Relaxed surfaces of Na3CdSbO5 (P-1)

Miller indices refer to the conventional cell with roughly a = 5.7 Å, b = 8.7 Å, c = 5.7 Å, alpha = 102.6°, beta = 99.6°, gamma = 109.1°. A slab's termination, or an adsorbate's site, needn't be the most stable one. Unless it was free, the lattice is the bulk crystal's, which may come from another functional.

A (-131) slab (10 Cd, 30 Na, 50 O and 10 Sb atoms), relaxed in r2SCAN:
100
Lattice="7.2373 0 0 -0.0943 14.7016 0 0 0 24.6931" pbc="T T F"
O 3.163 6.287 7.514
O 6.747 7.494 7.474
O 5.702 12.02 7.539
Na 4.872 14.208 7.481
Na 6.35 2.478 7.624
O 1.422 2.911 7.592
Na 3.494 3.945 7.591
Na 0.693 5.352 7.606
Na 2.045 8.365 7.594
Na 3.495 11.315 7.632
O 0.154 0.41 7.683
O 3.911 1.598 7.716
Cd 6.31 9.915 7.71
Cd 0.449 12.831 7.699
O 2.48 13.861 7.68
O 4.35 8.792 7.802
Sb 2.002 1.081 7.893
Sb 4.938 6.928 7.884
O 5.616 4.954 7.976
O 1.285 10.511 8.003
O 2.044 1.072 9.859
O 4.999 6.743 9.863
Na 7.094 0.283 10.039
Cd 4.246 1.819 10.015
O 6.285 2.851 9.992
Na 1.38 3.329 10.014
O 3.785 4.119 10.025
Sb 5.669 4.739 10.029
O 0.316 5.391 10.01
Na 2.661 6.217 10
Na 7.121 7.711 10.019
O 6.643 9.978 10.018
Sb 1.288 10.612 10.005
O 3.167 11.271 9.972
Na 5.57 12.078 9.965
Cd 2.729 13.51 10.047
Na 4.28 9.24 10.08
O 0.67 12.517 10.068
O 1.976 8.648 10.247
O 4.85 14.286 10.363
O 5.662 4.844 12.03
O 1.342 10.463 12.083
O 6.818 0.334 12.339
Na 1.983 1.111 12.332
Na 3.475 4.097 12.347
Cd 0.564 5.611 12.325
O 2.627 6.608 12.316
Sb 2.01 8.524 12.321
Na 6.269 9.985 12.325
Na 3.427 11.448 12.347
O 2.956 13.758 12.342
O 4.322 1.586 12.377
Cd 6.386 2.583 12.368
Na 4.966 7.083 12.362
O 0.131 7.86 12.354
O 3.899 9.138 12.351
Na 0.586 12.91 12.368
Sb 4.845 14.371 12.372
O 5.512 12.433 12.611
O 1.287 3.35 12.663
O 2.005 8.609 14.33
O 4.879 14.248 14.446
Cd 4.126 9.386 14.646
O 6.185 10.379 14.626
Na 2.575 13.655 14.613
Na 7.066 0.482 14.674
Na 4.288 1.977 14.694
O 6.634 2.803 14.683
Sb 1.28 3.455 14.664
O 3.164 4.075 14.668
Na 5.569 4.864 14.679
O 0.664 5.343 14.701
Cd 2.704 6.374 14.678
Na 7.093 7.91 14.654
Na 1.285 10.817 14.728
O 3.688 11.624 14.721
Sb 5.567 12.283 14.688
O 0.212 12.917 14.675
O 1.95 1.451 14.83
O 4.905 7.121 14.834
O 1.333 3.239 16.717
O 5.57 12.384 16.69
Sb 2.011 1.266 16.809
Sb 4.947 7.113 16.8
O 2.505 14.103 16.891
O 3.039 6.595 16.978
O 6.795 7.783 17.01
O 4.375 9.034 17.013
Cd 6.405 10.064 16.994
Cd 0.544 12.981 16.983
Na 6.256 2.842 17.088
Na 3.455 4.249 17.102
O 5.527 5.282 17.101
Na 0.599 5.715 17.069
Na 3.36 11.58 17.062
Na 4.81 14.53 17.099
O 0.203 0.7 17.219
O 3.786 1.907 17.179
Na 1.983 8.687 17.212
O 1.153 10.875 17.154

A (12-2) slab (10 Cd, 30 Na, 50 O and 10 Sb atoms), relaxed in r2SCAN:
100
Lattice="9.267 0 0 2.3377 11.439 0 0 0 24.7999" pbc="T T F"
O 6.925 2.176 7.504
O 2.134 2.711 7.517
O 2.211 6.475 7.546
Na 2.209 0.046 7.622
Na 4.563 2.228 7.608
Na 6.89 4.505 7.636
Na 4.547 6.855 7.617
Na 9.158 6.904 7.564
O 4.859 9.166 7.631
Cd 6.79 0.042 7.698
Cd 9.082 2.309 7.745
O 6.878 7.217 7.734
Na 2.43 9.123 7.677
O 8.777 9.252 7.69
O 6.823 11.163 7.733
O 9.433 4.585 7.892
Sb 6.777 9.19 7.921
O 4.215 4.545 8.019
Sb 2.13 4.604 7.954
O 9.21 0.002 8.067
O 2.356 4.578 9.926
O 6.818 9.147 9.878
Na 6.777 2.249 9.953
O 4.451 2.566 10.05
O 6.483 4.562 9.987
Cd 6.79 6.822 10.038
O 2.156 9.416 10.01
Na 4.44 0.093 10.065
O 9.098 1.969 10.069
Na 2.127 2.249 10.068
Sb 4.486 4.55 10.053
Na 9.002 4.487 10.134
O 4.48 6.536 10.067
Na 2.169 6.963 10.111
Na 4.456 9.055 10.066
Cd 9.154 9.132 10.101
O 9.434 11.392 10.124
Sb 11.439 11.422 10.063
O 4.24 11.403 10.309
O 9.113 6.859 10.422
O 4.399 4.532 12.047
O 11.594 11.412 12.146
O 2.084 1.956 12.404
Cd 4.358 2.262 12.359
Na 9.025 2.321 12.406
Na 2.044 4.485 12.394
Cd 6.711 4.544 12.441
O 8.985 4.849 12.396
O 7.002 6.811 12.428
Sb 9.019 6.846 12.426
Na 4.384 6.892 12.386
O 9.009 8.831 12.403
Na 2.07 9.122 12.4
Na 6.703 9.122 12.4
O 4.398 9.413 12.397
Sb 4.388 11.399 12.374
O 6.404 11.434 12.372
Na 9.023 11.352 12.414
O 1.813 6.832 12.654
O 6.67 2.273 12.753
O 4.293 11.386 14.378
O 9.167 6.841 14.491
O 6.589 0.27 14.733
Na 2.066 2.318 14.666
Sb 6.583 2.256 14.746
O 6.618 4.239 14.75
Na 8.941 4.556 14.732
O 1.971 4.837 14.731
Na 6.629 6.713 14.735
Sb 1.967 6.822 14.737
O 3.973 6.852 14.675
Cd 4.252 9.112 14.699
Na 8.951 9.19 14.734
Na 11.237 11.281 14.688
O 4.586 2.243 14.813
Na 4.292 4.556 14.847
O 1.984 8.828 14.79
Cd 6.617 11.422 14.762
O 8.713 2.227 14.874
O 6.589 9.098 14.922
O 1.859 6.803 16.733
Sb 8.939 2.201 16.846
O 6.854 2.26 16.781
O 1.636 2.221 16.908
Sb 6.63 9.055 16.879
Cd 1.987 4.496 17.055
Cd 4.279 6.763 17.101
O 6.584 7.082 17.067
O 4.63 8.992 17.11
Na 10.977 9.122 17.123
O 6.529 11.027 17.066
Na 4.179 2.3 17.164
Na 6.506 4.577 17.191
Na 8.86 6.76 17.178
O 8.548 9.078 17.169
Na 4.248 11.341 17.236
Na 8.859 11.39 17.183
O 8.858 0.331 17.254
O 8.935 4.095 17.283
O 4.144 4.629 17.296

A (11-1) slab (6 Cd, 18 Na, 30 O and 6 Sb atoms), relaxed in r2SCAN:
60
Lattice="7.2373 0 0 0.0964 9.2665 0 0 0 25.1571" pbc="T T F"
Na 3.051 4.598 7.389
Cd 3.056 0.041 7.534
O 3.359 7.13 7.451
O 2.875 2.206 7.702
O 5.127 5.028 8.051
Na 5.261 2.304 8.199
O 5.237 8.937 8.218
Sb 5.12 6.937 8.359
O 7.024 6.937 8.847
Na 7.205 4.572 8.861
O 0.266 2.27 9.01
Na 7.303 9.253 9.022
Na 2.094 6.908 9.493
Sb 2.134 2.261 9.568
O 2.144 0.232 9.682
O 2.125 4.342 9.769
O 4.04 2.235 10.229
O 4.446 6.936 10.195
Na 4.438 4.536 10.359
Cd 4.301 0 10.489
Na 6.451 2.251 11.117
O 6.815 4.57 11.202
Cd 6.572 6.854 11.154
O 6.466 9.184 11.477
O 1.522 2.463 11.581
O 1.504 6.524 11.749
Sb 1.488 4.508 11.765
Na 1.57 9.172 11.888
O 3.366 4.51 12.421
Na 3.619 2.183 12.579
Na 3.667 6.816 12.579
O 3.968 9.122 12.736
Na 5.765 4.46 13.269
O 5.83 7.109 13.408
Sb 5.846 9.124 13.392
O 5.716 1.903 13.576
O 0.868 4.449 13.68
Na 0.788 2.115 14.04
Cd 0.763 6.779 14.003
O 0.52 9.062 13.956
Cd 2.938 4.366 14.668
Na 2.897 9.097 14.798
O 3.199 2.131 14.928
O 2.889 6.696 14.962
O 5.113 0.024 15.388
O 5.094 4.134 15.475
Sb 5.105 2.105 15.589
Na 5.24 6.725 15.664
O 6.972 2.095 16.147
Na 7.269 4.379 16.135
O 0.311 6.696 16.31
Na 0.13 9.06 16.296
Sb 2.215 6.695 16.798
O 2.098 4.695 16.939
Na 1.978 2.062 16.958
O 2.208 8.605 17.107
O 4.363 2.16 17.455
Cd 4.183 4.325 17.623
O 3.976 6.502 17.706
Na 4.284 9.034 17.769
